Relaxed structures: P4bm Ba2TiSi2O8(100) on Pnma ScAlO3(110)

1 cell of Ba2TiSi2O8(100) on 1 of ScAlO3(110), with [001] along [001]; the film is strained by +4.1% and −4.5% in the plane and −0.4% along its normal. The learned potential PET-MAD placed the film on the substrate, for up to three pairs of terminations. DFT then relaxed up to 6 Å on each side of the interface, with the rest of the substrate held and the rest of the film rigid, and the same atoms of each slab alone.

The interface (18 Al, 10 Ba, 94 O, 18 Sc, 10 Si and 5 Ti atoms), relaxed in r2SCAN+rVV10:
155
Lattice="4.9255 0 0 0 8.8816 0 0 0 56" pbc="T T F"
O 2.222 8.846 7.423
Sc 2.658 1.879 7.607
O 4.632 1.795 7.768
O 3.269 3.928 8.04
Al 4.838 3.369 8.762
Al 2.444 7.834 8.792
O 1.549 2.369 9.257
O 0.601 4.911 9.395
Sc 0.146 0.689 9.491
O 3.297 6.521 9.599
O 0.899 7.657 9.661
Sc 2.523 4.582 9.816
O 3.107 0.279 9.882
O 4.035 2.71 10.262
Al 4.898 6.27 10.57
Al 2.482 1.861 10.844
O 0.993 0.883 11.35
O 1.874 3.455 11.601
Sc 2.352 7.919 11.553
O 3.973 5.014 11.707
O 1.473 6.071 11.79
O 4.327 7.622 11.945
Sc 4.834 3.153 12.131
O 3.418 1.281 12.323
Al 2.46 4.788 12.796
Al 4.923 0.325 12.852
O 1.522 8.266 13.406
Sc 0.104 6.443 13.599
O 0.585 1.919 13.712
O 3.404 3.487 13.872
O 0.941 4.528 13.917
O 3.048 6.096 14.076
Sc 2.567 1.573 14.19
O 3.984 8.63 14.383
Al 0 3.24 14.951
Al 2.463 7.68 14.951
O 0.941 6.73 15.518
Sc 2.359 4.907 15.711
O 1.878 0.383 15.825
O 3.984 1.951 15.984
O 1.522 2.992 16.029
O 4.34 4.56 16.189
Sc 4.822 0.036 16.302
O 3.404 7.094 16.495
Al 2.463 1.703 17.063
Al 0 6.144 17.063
O 1.522 5.194 17.631
Sc 0.104 3.37 17.824
O 0.585 7.729 17.937
O 3.404 0.415 18.096
O 0.941 1.456 18.142
O 3.048 3.023 18.301
Sc 2.567 7.382 18.414
O 3.984 5.558 18.607
Al 0 0.167 19.175
Al 2.463 4.608 19.175
O 0.941 3.658 19.743
Sc 2.359 1.834 19.936
O 1.878 6.193 20.049
O 3.984 7.76 20.209
O 1.522 8.802 20.254
O 4.34 1.488 20.413
Sc 4.822 5.846 20.526
O 3.404 4.022 20.72
Al 4.924 3.081 21.27
Al 2.464 7.497 21.316
O 1.506 2.159 21.845
Sc 0.076 0.261 22.009
O 0.609 4.661 22.198
O 3.442 6.196 22.308
O 0.956 7.268 22.424
O 3.027 8.844 22.505
Sc 2.584 4.338 22.587
O 3.917 2.509 22.747
Al 2.45 1.546 23.335
Al 0.01 6.014 23.553
O 0.836 0.71 23.867
Sc 2.308 7.738 24.223
O 1.944 3.192 24.361
Sc 4.904 2.675 24.539
O 4.1 4.608 24.464
O 1.625 5.795 24.604
O 4.229 7.34 24.64
O 3.286 1.023 24.898
Al 2.606 4.546 25.384
Al 4.758 0.013 25.45
O 1.438 8.242 26.001
O 0.391 1.78 26.226
Sc 2.136 1.107 26.767
O 2.855 4.388 27.113
O 3.862 8.557 27.079
Ba 1.157 6.424 27.772
O 3.462 1.931 28.34
Si 4.343 0.551 28.35
O 1.004 0.56 28.518
Ti 3.607 3.84 28.899
O 0.333 4.051 28.905
O 3.2 5.813 29.555
O 3.68 8.576 29.616
O 0.579 6.902 30.344
Si 3.926 7.08 30.296
O 3.294 3.145 30.86
Ba 1.49 0.554 30.999
O 3.243 7.361 31.752
Ba 1.551 5.147 31.923
O 0.602 2.626 32.335
Si 3.937 2.62 32.271
O 3.365 1.135 32.768
O 3.393 3.715 33.427
O 0.608 8.16 33.425
Ti 3.842 8.158 33.425
O 3.374 6.296 34.085
O 0.643 4.814 34.491
Si 3.981 4.843 34.507
Ba 1.57 2.188 34.916
O 3.308 8.827 35.184
O 3.308 4.386 35.919
Ba 1.572 6.63 36.186
O 0.644 0.373 36.613
Si 3.981 0.402 36.596
O 3.373 1.854 37.018
O 0.607 3.718 37.68
Ti 3.841 3.715 37.679
O 3.394 8.155 37.675
O 3.364 5.575 38.337
O 0.641 7.052 38.74
Si 3.979 7.026 38.756
Ba 1.57 0.798 39.169
O 3.307 3.045 39.436
O 3.308 7.487 40.168
Ba 1.569 5.239 40.436
Si 3.979 2.586 40.847
O 0.641 2.613 40.864
O 3.365 1.135 41.268
O 3.393 3.715 41.928
O 0.608 8.16 41.925
Ti 3.842 8.158 41.925
O 3.374 6.296 42.585
O 0.651 4.804 42.931
Si 3.999 4.842 42.962
Ba 1.549 2.118 43.488
O 3.404 0.067 43.72
O 3.323 4.33 44.362
Ba 1.522 6.602 44.653
Si 4.012 0.295 45.236
O 0.679 0.319 45.251
O 0.66 3.598 45.8
O 3.404 1.713 45.893
Ti 3.929 3.681 46.007
O 3.474 7.813 46.045
O 3.529 5.254 46.981
O 0.763 6.771 47.073
Si 4.109 6.771 47.311
Ba 1.603 0.011 47.898
O 3.656 7.612 48.588

The strained slab of P4bm Ba2TiSi2O8(100) alone (10 Ba, 40 O, 10 Si and 5 Ti atoms), relaxed in r2SCAN+rVV10:
65
Lattice="4.9255 0 0 0 8.8816 0 0 0 35.84" pbc="T T F"
O 3.633 8.72 7.018
Ba 1.608 7.411 7.732
Si 4.104 0.674 8.293
O 0.758 0.667 8.528
O 3.529 2.199 8.609
Ti 3.902 3.77 9.592
O 3.462 8.519 9.558
O 3.384 5.742 9.699
O 0.63 3.858 9.812
O 0.667 7.127 10.337
Si 3.998 7.152 10.361
Ba 1.506 0.821 10.961
O 3.301 3.115 11.233
O 3.389 7.38 11.874
Ba 1.538 5.313 12.121
Si 3.982 2.601 12.633
O 0.636 2.64 12.657
O 3.353 1.147 13.011
O 3.381 3.727 13.671
O 0.597 8.172 13.668
Ti 3.83 8.17 13.668
O 3.363 6.309 14.328
O 0.632 4.826 14.734
Si 3.969 4.856 14.751
Ba 1.559 2.2 15.159
O 3.296 8.839 15.427
O 3.296 4.398 16.163
Ba 1.56 6.642 16.429
Si 3.969 0.414 16.839
O 0.632 0.385 16.856
O 3.361 1.867 17.262
O 0.595 3.73 17.923
Ti 3.829 3.727 17.922
O 3.382 8.167 17.919
O 3.352 5.587 18.58
Si 3.967 7.038 19
O 0.63 7.065 18.983
Ba 1.558 0.81 19.412
O 3.296 3.057 19.679
O 3.296 7.499 20.411
Ba 1.558 5.251 20.679
O 0.63 2.626 21.107
Si 3.967 2.599 21.09
O 3.353 1.147 21.511
O 3.381 3.727 22.171
O 0.597 8.172 22.168
Ti 3.83 8.17 22.168
O 3.363 6.309 22.828
O 0.64 4.816 23.174
Si 3.988 4.854 23.205
Ba 1.538 2.13 23.731
O 3.392 0.08 23.963
O 3.312 4.342 24.606
Ba 1.51 6.614 24.896
O 0.668 0.331 25.494
Si 4 0.307 25.48
O 0.648 3.611 26.044
O 3.393 1.726 26.136
Ti 3.918 3.693 26.25
O 3.462 7.825 26.288
O 3.518 5.267 27.224
O 0.752 6.783 27.316
Si 4.098 6.783 27.554
Ba 1.591 0.024 28.141
O 3.644 7.624 28.831

The interface (18 Al, 10 Ba, 94 O, 18 Sc, 10 Si and 5 Ti atoms), relaxed in r2SCAN+rVV10:
155
Lattice="4.9255 0 0 0 8.8816 0 0 0 56" pbc="T T F"
O 1.853 6.829 7.56
O 4.201 8.263 8.003
O 3.869 4.434 8.15
Sc 0.083 6.394 8.053
Al 2.651 7.757 8.812
Al 0.103 3.493 9.044
O 1.282 2.21 9.156
Sc 0.035 0.516 9.531
O 0.82 5.021 9.662
O 3.518 6.539 9.87
O 1.039 7.615 9.925
O 2.977 0.311 10.003
Sc 2.766 4.671 9.967
O 3.895 2.799 10.261
Al 2.361 1.868 10.825
Al 0.09 6.303 10.936
O 0.885 0.933 11.469
O 1.83 3.464 11.664
Sc 2.368 8.005 11.688
O 4.013 4.973 11.88
O 1.533 6.104 12.043
O 4.342 7.624 12.135
Sc 4.799 3.058 12.252
O 3.37 1.282 12.426
Al 4.916 0.327 13.004
Al 2.453 4.769 12.961
O 1.522 8.266 13.565
Sc 0.104 6.443 13.758
O 0.585 1.919 13.872
O 3.404 3.487 14.031
O 0.941 4.528 14.076
O 3.048 6.096 14.236
Sc 2.567 1.573 14.349
O 3.984 8.63 14.542
Al 0 3.24 15.11
Al 2.463 7.68 15.11
O 0.941 6.73 15.677
Sc 2.359 4.907 15.871
O 1.878 0.383 15.984
O 3.984 1.951 16.143
O 1.522 2.992 16.189
O 4.34 4.56 16.348
Sc 4.822 0.036 16.461
O 3.404 7.094 16.654
Al 2.463 1.703 17.222
Al 0 6.144 17.222
O 1.522 5.194 17.79
Sc 0.104 3.37 17.983
O 0.585 7.729 18.096
O 3.404 0.415 18.256
O 0.941 1.456 18.301
O 3.048 3.023 18.46
Sc 2.567 7.382 18.573
O 3.984 5.558 18.767
Al 0 0.167 19.334
Al 2.463 4.608 19.334
O 0.941 3.658 19.902
Sc 2.359 1.834 20.095
O 1.878 6.193 20.209
O 3.984 7.76 20.368
O 1.522 8.802 20.413
O 4.34 1.488 20.572
Sc 4.822 5.846 20.686
O 3.404 4.022 20.879
Al 4.917 3.068 21.422
Al 2.476 7.524 21.439
O 1.534 2.109 22.047
Sc 0.169 0.331 22.225
O 0.531 4.626 22.309
O 3.383 6.237 22.46
O 0.911 7.285 22.501
Sc 2.517 4.298 22.785
O 3.143 8.821 22.755
O 4.002 2.467 22.956
Al 4.838 5.978 23.582
Al 2.591 1.49 23.68
O 1.141 0.462 24.197
Sc 2.314 7.493 24.251
O 1.509 5.62 24.364
O 1.94 3.031 24.522
O 3.811 4.684 24.506
Sc 4.862 2.963 24.746
O 4.231 7.256 24.907
O 3.817 1.261 25.29
Al 2.179 4.535 25.609
Al 0.118 8.818 25.646
O 1.415 7.45 26.129
O 0.605 4.22 26.464
Sc 4.675 6.147 26.882
O 1.044 0.629 27.077
O 2.993 4.924 27.126
O 3.587 7.924 27.513
Si 1.945 8.172 27.665
Ba 4.339 2.412 27.924
O 1.248 6.731 28.393
Ti 2.233 5.001 29.043
O 1.978 0.152 29.263
O 1.776 3.005 29.37
O 3.87 5.072 29.477
Si 2.251 1.546 30.104
O 3.845 1.645 30.271
Ba 4.671 7.886 30.46
O 1.581 5.62 30.788
O 1.495 1.349 31.525
Ba 4.715 3.525 31.859
Si 2.192 6.169 32.204
O 3.778 6.164 32.266
O 1.56 7.622 32.62
Ti 2.037 0.599 33.277
O 3.729 0.597 33.277
O 1.588 5.042 33.28
O 1.569 2.461 33.937
O 3.764 3.943 34.343
Si 2.175 3.914 34.359
Ba 4.691 6.569 34.769
O 1.503 8.812 35.036
O 1.503 4.371 35.772
Ba 4.692 2.127 36.038
Si 2.176 8.355 36.448
O 3.764 8.384 36.465
O 1.568 6.903 36.87
O 1.589 0.602 37.528
Ti 2.035 5.042 37.531
O 3.727 5.039 37.532
O 1.559 3.182 38.189
Si 2.174 1.731 38.608
O 3.762 1.704 38.592
Ba 4.691 7.959 39.021
O 1.502 5.712 39.288
O 1.503 1.27 40.02
Ba 4.69 3.518 40.288
O 3.762 6.144 40.716
Si 2.174 6.171 40.699
O 1.56 7.622 41.12
Ti 2.037 0.599 41.777
O 3.729 0.597 41.777
O 1.588 5.042 41.78
O 1.569 2.461 42.437
Si 2.194 3.915 42.815
O 3.772 3.953 42.783
Ba 4.67 6.639 43.34
O 1.599 8.69 43.572
O 1.518 4.427 44.215
Ba 4.642 2.155 44.505
O 3.8 8.438 45.103
Si 2.207 8.462 45.088
O 3.78 5.158 45.653
O 1.599 7.043 45.745
O 1.669 0.944 45.897
Ti 2.124 5.076 45.859
O 1.724 3.502 46.833
O 3.884 1.986 46.925
Si 2.304 1.986 47.163
Ba 4.723 8.745 47.75
O 1.851 1.145 48.44
